Relaxed surfaces of TaAg3Se2Te2 (F-43m)

Miller indices refer to the conventional cell with roughly a = 12.6 Å. A slab's termination, or an adsorbate's site, needn't be the most stable one. Unless it was free, the lattice is the bulk crystal's, which may come from another functional.

A (100) slab (12 Ag, 8 Se, 4 Ta and 8 Te atoms), relaxed in r2SCAN+rVV10:
32
Lattice="8.8427 0 0 0 8.8427 0 0 0 27.4242" pbc="T T F"
Ag 0 0 7.733
Te 2.26 0 9.106
Te 6.583 0 9.106
Se 2.509 4.421 9.059
Se 6.334 4.421 9.059
Ta 4.421 4.421 10.544
Ag 2.164 2.314 10.568
Ag 6.679 2.314 10.568
Ag 2.164 6.529 10.568
Ag 6.679 6.529 10.568
Ta 0 0 10.669
Se 4.421 2.398 11.969
Se 4.421 6.445 11.969
Te 0 2.212 12.2
Te 0 6.631 12.2
Ag 4.421 4.421 13.645
Ag 0 0 13.779
Te 2.209 4.421 15.224
Te 6.633 4.421 15.224
Se 2.023 0 15.455
Se 6.819 0 15.455
Ta 4.421 4.421 16.755
Ta 0 0 16.881
Ag 2.108 2.257 16.856
Ag 6.735 2.257 16.856
Ag 2.108 6.585 16.856
Ag 6.735 6.585 16.856
Te 4.421 2.162 18.319
Te 4.421 6.681 18.319
Se 0 1.913 18.365
Se 0 6.93 18.365
Ag 4.421 4.421 19.691

A (100) slab (12 Ag, 8 Se, 4 Ta and 8 Te atoms), relaxed in r2SCAN+rVV10 with the first 16 atoms held:
32
Lattice="8.8427 0 0 0 8.8427 0 0 0 25.8533" pbc="T T F"
Ta 0 0 10.586
Ag 2.217 2.217 10.586
Ag 6.625 2.217 10.586
Ta 4.421 4.421 10.586
Ag 2.217 6.625 10.586
Ag 6.625 6.625 10.586
Se 4.421 2.411 12.007
Se 4.421 6.432 12.007
Te 0 2.213 12.151
Te 0 6.63 12.151
Ag 0 0 13.721
Ag 4.421 4.421 13.703
Te 2.208 4.421 15.274
Te 6.634 4.421 15.274
Se 2.01 0 15.417
Se 6.832 0 15.417
Ag 0 0 7.643
Ag 4.421 4.421 7.632
Te 2.275 0 8.992
Te 6.567 0 8.992
Se 2.378 4.421 9.13
Se 6.465 4.421 9.13
Ta 4.421 4.421 16.834
Ta 0 0 16.852
Ag 2.204 2.205 16.911
Ag 6.639 2.205 16.911
Ag 2.204 6.638 16.911
Ag 6.639 6.638 16.911
Se 0 1.9 18.325
Se 0 6.943 18.325
Te 4.421 2.394 18.503
Te 4.421 6.449 18.503

A (311) slab (18 Ag, 12 Se, 6 Ta and 12 Te atoms), relaxed in r2SCAN+rVV10 with the first 19 atoms held:
48
Lattice="8.8427 0 0 -4.4214 14.664 0 0 0 26.084" pbc="T T F"
Te 4.421 1.33 11.093
Se -2.01 8.605 11.221
Se 2.01 8.605 11.221
Ag 2.204 6.005 11.567
Ag 6.639 6.005 11.567
Ag 4.421 13.335 11.555
Ta 0 7.999 12.506
Se 0 5.574 12.935
Te 4.421 5.334 12.98
Te -2.208 12.665 12.976
Te 2.208 12.665 12.976
Ag -2.204 9.992 13.446
Ag 2.204 9.992 13.446
Ag 4.421 2.662 13.457
Ta 4.421 11.998 14.392
Se 0 9.211 14.649
Te 4.421 9.329 14.863
Se 2.411 1.939 14.991
Se 6.432 1.939 14.991
Se 1.919 0.579 7.407
Se 6.924 0.579 7.407
Te 0 11.158 7.817
Ag 4.421 5.353 8.04
Ag -1.951 12.88 8.299
Ag 1.951 12.88 8.299
Ta 4.421 14.651 8.751
Te 2.16 4.629 9.22
Te 6.682 4.629 9.22
Se 4.421 12.223 9.156
Ag 2.224 1.923 9.62
Ag 6.619 1.923 9.62
Ag 0 9.709 9.999
Ta 4.421 3.974 10.644
Se 0 1.235 10.904
Ag 0 6.669 15.335
Ag -2.12 13.965 15.355
Ag 2.12 13.965 15.355
Ta 4.421 1.339 16.292
Te 4.421 13.417 16.742
Te 2.222 6.143 16.933
Te 6.621 6.143 16.933
Se 0 13.647 16.857
Ag 4.421 10.791 17.079
Ag 2.273 3.378 17.23
Ag 6.57 3.378 17.23
Ta 0 5.233 17.932
Se 4.421 2.461 18.426
Te 0 2.785 18.752
